Relaxed crystal structures

NbRh5 (Cmmm), relaxed in r2SCAN:
{"group": "Cmmm", "cell": {"a": 3.849, "b": 11.506, "c": 3.863}, "sites": [["Nb", "2a", 0, 0, 0], ["Rh", "2c", 0.5, 0, 0.5], ["Rh", "4i", 0, 0.3373, 0], ["Rh", "4j", 0, 0.1683, 0.5]]}

NbRh5P (P4/mmm), relaxed in r2SCAN:
{"group": "P4/mmm", "cell": {"a": 3.877, "c": 6.643}, "sites": [["Nb", "1c", 0.5, 0.5, 0], ["Rh", "1a", 0, 0, 0], ["Rh", "4i", 0, 0.5, 0.2912], ["P", "1b", 0, 0, 0.5]]}

NbRh3Pd2 (P-3m1), relaxed in r2SCAN:
{"group": "P-3m1", "cell": {"a": 5.492, "c": 13.436}, "sites": [["Nb", "2d", "1/3", "2/3", 0.0892], ["Rh", "6i", 0.8337, 0.1663, 0.0821], ["Nb", "2c", 0, 0, 0.2456], ["Rh", "6i", 0.5009, 0.4991, 0.2452], ["Pd", "2d", "2/3", "1/3", 0.416], ["Pd", "6i", 0.1667, 0.8333, 0.4127]]}

NbRh3Pd2 (R3m), relaxed in r2SCAN:
{"group": "R3m", "cell": {"a": 5.501, "c": 40.175}, "sites": [["Pd", "3a", 0, 0, 0], ["Pd", "9b", 0.4995, 0.5005, 0.0012], ["Nb", "3a", 0, 0, 0.392], ["Rh", "9b", 0.4994, 0.5006, 0.3902], ["Nb", "3a", 0, 0, 0.776], ["Rh", "9b", 0.4955, 0.5045, 0.7783], ["Nb", "3a", 0, 0, 0.4997], ["Rh", "9b", 0.4993, 0.5007, 0.5001], ["Nb", "3a", 0, 0, 0.2209], ["Rh", "9b", 0.4992, 0.5008, 0.2207], ["Pd", "3a", 0, 0, 0.6098], ["Pd", "9b", 0.5006, 0.4994, 0.6098]]}

NbRh3Pd2 (C2/m), no spin, relaxed in r2SCAN:
{"group": "C2/m", "cell": {"a": 9.53, "b": 5.501, "c": 14.206, "beta": 109.48}, "sites": [["Nb", "4i", 0.3781, 0, 0.0898], ["Rh", "4i", 0.8749, 0, 0.0823], ["Rh", "8j", 0.6241, 0.2507, 0.0822], ["Nb", "4i", 0.122, 0, 0.2454], ["Rh", "4i", 0.6237, 0, 0.246], ["Rh", "8j", 0.3714, 0.2515, 0.2452], ["Pd", "4i", 0.5408, 0, 0.4147], ["Pd", "4i", 0.0407, 0, 0.4124], ["Pd", "8j", 0.7898, 0.2516, 0.4136]]}

Nb3Rh8Pd5 (C2/m), relaxed in r2SCAN:
{"group": "C2/m", "cell": {"a": 9.505, "b": 5.508, "c": 18.187, "beta": 100.24}, "sites": [["Nb", "4i", 0.6856, 0, 0.0603], ["Rh", "4i", 0.1874, 0, 0.0622], ["Rh", "8j", 0.9371, 0.2493, 0.0621], ["Nb", "4i", 0.0666, 0, 0.1889], ["Rh", "4i", 0.5618, 0, 0.1865], ["Rh", "8j", 0.3111, 0.2489, 0.1857], ["Nb", "4i", 0.4336, 0, 0.3097], ["Pd", "4i", 0.9351, 0, 0.3096], ["Rh", "8j", 0.6857, 0.2499, 0.3085], ["Pd", "4i", 0.1457, 0, 0.4353], ["Pd", "4i", 0.6432, 0, 0.4338], ["Pd", "8j", 0.3946, 0.2482, 0.4354]]}

NbRh3 (Pm-3m), no spin, relaxed in r2SCAN:
{"group": "Pm-3m", "cell": {"a": 3.866}, "sites": [["Nb", "1a", 0, 0, 0], ["Rh", "3c", 0, 0.5, 0.5]]}

Nb9Rh26Pd9 (Cm), relaxed in r2SCAN:
{"group": "Cm", "cell": {"a": 9.495, "b": 5.492, "c": 24.573, "beta": 89.98}, "sites": [["Pd", "2a", 0.3329, 0, 0.0477], ["Pd", "2a", 0.8333, 0, 0.0473], ["Pd", "4b", 0.5827, 0.2506, 0.0473], ["Nb", "2a", -0.0004, 0, 0.1382], ["Rh", "2a", 0.4997, 0, 0.1392], ["Rh", "4b", 0.2496, 0.2501, 0.1391], ["Nb", "2a", 0.3331, 0, 0.2258], ["Rh", "2a", 0.8333, 0, 0.2279], ["Rh", "4b", 0.5828, 0.2505, 0.228], ["Nb", "2a", 0.6655, 0, 0.3188], ["Rh", "2a", 0.1659, 0, 0.3182], ["Rh", "4b", 0.9157, 0.25, 0.3182], ["Nb", "2a", 0.0013, 0, 0.4099], ["Rh", "2a", 0.4977, 0, 0.4088], ["Rh", "4b", 0.248, 0.2481, 0.4082], ["Nb", "2a", 0.3291, 0, 0.4998], ["Pd", "2a", 0.8284, 0, 0.4997], ["Rh", "4b", 0.5825, 0.2449, 0.4997], ["Nb", "2a", 0.0013, 0, 0.5896], ["Rh", "2a", 0.4976, 0, 0.5906], ["Rh", "4b", 0.2479, 0.248, 0.5912], ["Nb", "2a", 0.6653, 0, 0.681], ["Rh", "2a", 0.1657, 0, 0.6812], ["Rh", "4b", 0.9156, 0.2498, 0.6812], ["Nb", "2a", 0.333, 0, 0.774], ["Rh", "2a", 0.8331, 0, 0.7715], ["Rh", "4b", 0.5825, 0.2507, 0.7714], ["Nb", "2a", -0.001, 0, 0.8614], ["Rh", "2a", 0.4996, 0, 0.8605], ["Rh", "4b", 0.2493, 0.2501, 0.8605], ["Pd", "2a", 0.6659, 0, 0.9539], ["Pd", "2a", 0.1657, 0, 0.9523], ["Pd", "4b", 0.9159, 0.2499, 0.9523]]}

Nb9Rh26Pd9 (Cm), relaxed in PBEsol:
{"group": "Cm", "cell": {"a": 9.44, "b": 5.459, "c": 24.425, "beta": 89.98}, "sites": [["Pd", "2a", 0.3329, 0, 0.0477], ["Pd", "2a", 0.8331, 0, 0.0471], ["Pd", "4b", 0.5827, 0.2504, 0.047], ["Nb", "2a", -0.0005, 0, 0.1378], ["Rh", "2a", 0.4998, 0, 0.1387], ["Rh", "4b", 0.2494, 0.2504, 0.1387], ["Nb", "2a", 0.333, 0, 0.2259], ["Rh", "2a", 0.8332, 0, 0.2276], ["Rh", "4b", 0.5827, 0.2506, 0.2277], ["Nb", "2a", 0.6655, 0, 0.3186], ["Rh", "2a", 0.1658, 0, 0.3182], ["Rh", "4b", 0.9156, 0.2499, 0.3181], ["Nb", "2a", 0.0009, 0, 0.4098], ["Rh", "2a", 0.4977, 0, 0.4088], ["Rh", "4b", 0.248, 0.2481, 0.4083], ["Nb", "2a", 0.3295, 0, 0.4999], ["Pd", "2a", 0.8285, 0, 0.4998], ["Rh", "4b", 0.5826, 0.2448, 0.4998], ["Nb", "2a", 0.001, 0, 0.5898], ["Rh", "2a", 0.4975, 0, 0.5907], ["Rh", "4b", 0.2479, 0.2481, 0.5913], ["Nb", "2a", 0.6653, 0, 0.6813], ["Rh", "2a", 0.1656, 0, 0.6814], ["Rh", "4b", 0.9155, 0.2498, 0.6814], ["Nb", "2a", 0.333, 0, 0.774], ["Rh", "2a", 0.833, 0, 0.7718], ["Rh", "4b", 0.5824, 0.2507, 0.7718], ["Nb", "2a", -0.0009, 0, 0.8619], ["Rh", "2a", 0.4997, 0, 0.8611], ["Rh", "4b", 0.2493, 0.2502, 0.8611], ["Pd", "2a", 0.666, 0, 0.954], ["Pd", "2a", 0.1658, 0, 0.9528], ["Pd", "4b", 0.9159, 0.2501, 0.9528]]}

NbRh4Ge (P4/mmm), relaxed in r2SCAN:
{"group": "P4/mmm", "cell": {"a": 3.967, "c": 10.875}, "sites": [["Rh", "2f", 0, 0.5, 0], ["Nb", "2h", 0.5, 0.5, 0.1699], ["Rh", "2g", 0, 0, 0.1741], ["Rh", "4i", 0, 0.5, 0.3533], ["Ge", "1b", 0, 0, 0.5], ["Ge", "1d", 0.5, 0.5, 0.5]]}

NbRh5Se (P4/mmm), relaxed in r2SCAN:
{"group": "P4/mmm", "cell": {"a": 3.921, "c": 6.865}, "sites": [["Nb", "1c", 0.5, 0.5, 0], ["Rh", "1a", 0, 0, 0], ["Rh", "4i", 0, 0.5, 0.2741], ["Se", "1b", 0, 0, 0.5]]}

Rh2Se (Fm-3m), relaxed in r2SCAN:
{"group": "Fm-3m", "cell": {"a": 5.757}, "sites": [["Se", "4a", 0, 0, 0], ["Rh", "8c", 0.25, 0.25, 0.25]]}

Nb2Rh10PSe (P4/mmm), no spin, relaxed in r2SCAN:
{"group": "P4/mmm", "cell": {"a": 3.896, "c": 13.544}, "sites": [["P", "1a", 0, 0, 0], ["Rh", "4i", 0, 0.5, 0.102], ["Nb", "2h", 0.5, 0.5, 0.2436], ["Rh", "2g", 0, 0, 0.2452], ["Rh", "4i", 0, 0.5, 0.3837], ["Se", "1b", 0, 0, 0.5]]}

NbRh4Te (I4/mmm), relaxed in r2SCAN:
{"group": "I4/mmm", "cell": {"a": 3.893, "c": 28.519}, "sites": [["Rh", "4c", 0, 0.5, 0], ["Rh", "4e", 0, 0, 0.0667], ["Nb", "4e", 0, 0, 0.4311], ["Rh", "8g", 0, 0.5, 0.1333], ["Te", "4e", 0, 0, 0.1949]]}

NbRh4Sb (I4/mmm), relaxed in r2SCAN:
{"group": "I4/mmm", "cell": {"a": 3.879, "c": 28.303}, "sites": [["Rh", "4c", 0, 0.5, 0], ["Rh", "4e", 0, 0, 0.067], ["Nb", "4e", 0, 0, 0.4291], ["Rh", "8g", 0, 0.5, 0.1345], ["Sb", "4e", 0, 0, 0.1985]]}

Nb2Rh9Te2 (I4mm), relaxed in r2SCAN:
{"group": "I4mm", "cell": {"a": 3.894, "c": 28.354}, "sites": [["Rh", "4b", 0, 0.5, 0], ["Rh", "2a", 0, 0, 0.0666], ["Rh", "2a", 0, 0, 0.9328], ["Nb", "2a", 0, 0, 0.5697], ["Nb", "2a", 0, 0, 0.4308], ["Rh", "4b", 0, 0.5, 0.1338], ["Rh", "4b", 0, 0.5, 0.8659], ["Te", "2a", 0, 0, 0.2008], ["Te", "2a", 0, 0, 0.8045], ["Rh", "2a", 0, 0, 0.715]]}

Nb4Rh17Te4 (Amm2), relaxed in r2SCAN:
{"group": "Amm2", "cell": {"a": 5.505, "b": 5.505, "c": 28.378}, "sites": [["Rh", "8f", 0.2496, 0.2504, 0], ["Rh", "8f", 0.2484, 0.2516, 0.1339], ["Rh", "8f", 0.2504, 0.2509, 0.866], ["Rh", "2a", 0, 0, 0.0667], ["Rh", "2b", 0.5, 0, 0.5667], ["Rh", "2a", 0, 0, 0.9328], ["Rh", "2b", 0.5, 0, 0.433], ["Nb", "2b", 0.5, 0, 0.0702], ["Nb", "2a", 0, 0, 0.5686], ["Nb", "2b", 0.5, 0, 0.9307], ["Nb", "2a", 0, 0, 0.431], ["Te", "2a", 0, 0, 0.198], ["Te", "2b", 0.5, 0, 0.698], ["Te", "2a", 0, 0, 0.8047], ["Te", "2b", 0.5, 0, 0.3041], ["Rh", "2a", 0, 0, 0.7155]]}

Nb4Rh17Te4 (Cm), relaxed in r2SCAN:
{"group": "Cm", "cell": {"a": 28.485, "b": 3.899, "c": 7.786, "beta": 97.86}, "sites": [["Rh", "2a", 0, 0, 0.25], ["Rh", "2a", 0.0001, 0, 0.7499], ["Rh", "2a", 0.5, 0, 0.0001], ["Rh", "2a", 0.5001, 0, 0.4998], ["Rh", "2a", 0.067, 0, 0.0349], ["Rh", "2a", 0.0672, 0, 0.5321], ["Nb", "2a", 0.5691, 0, 0.7845], ["Nb", "2a", 0.5703, 0, 0.2853], ["Rh", "2a", 0.1335, 0, 0.8169], ["Rh", "2a", 0.1351, 0, 0.3174], ["Rh", "2a", 0.634, 0, 0.0666], ["Rh", "2a", 0.6341, 0, 0.5675], ["Te", "2a", 0.2, 0, 0.0942], ["Te", "2a", 0.2001, 0, 0.6056], ["Rh", "2a", 0.7141, 0, 0.8568], ["Rh", "2a", 0.9326, 0, 0.9664], ["Rh", "2a", 0.9327, 0, 0.4662], ["Nb", "2a", 0.4307, 0, 0.7152], ["Nb", "2a", 0.4304, 0, 0.2153], ["Rh", "2a", 0.8653, 0, 0.6815], ["Rh", "2a", 0.8653, 0, 0.1838], ["Rh", "2a", 0.3652, 0, 0.9326], ["Rh", "2a", 0.3655, 0, 0.4328], ["Te", "2a", 0.8038, 0, 0.9018], ["Te", "2a", 0.8032, 0, 0.4017]]}

Nb4Rh17Te4 (C222), relaxed in r2SCAN:
{"group": "C222", "cell": {"a": 28.404, "b": 5.525, "c": 5.526}, "sites": [["Rh", "2a", 0, 0, 0], ["Te", "8l", 0.0543, 0.2592, 0.2592], ["Rh", "4e", 0.1152, 0, 0], ["Rh", "4e", 0.3837, 0, 0], ["Rh", "4f", 0.1162, 0, 0.5], ["Rh", "4f", 0.3811, 0, 0.5], ["Rh", "8l", 0.1834, 0.248, 0.2483], ["Nb", "8l", 0.181, 0.2464, 0.7527], ["Rh", "4e", 0.25, 0, 0], ["Rh", "4f", 0.2504, 0, 0.5]]}
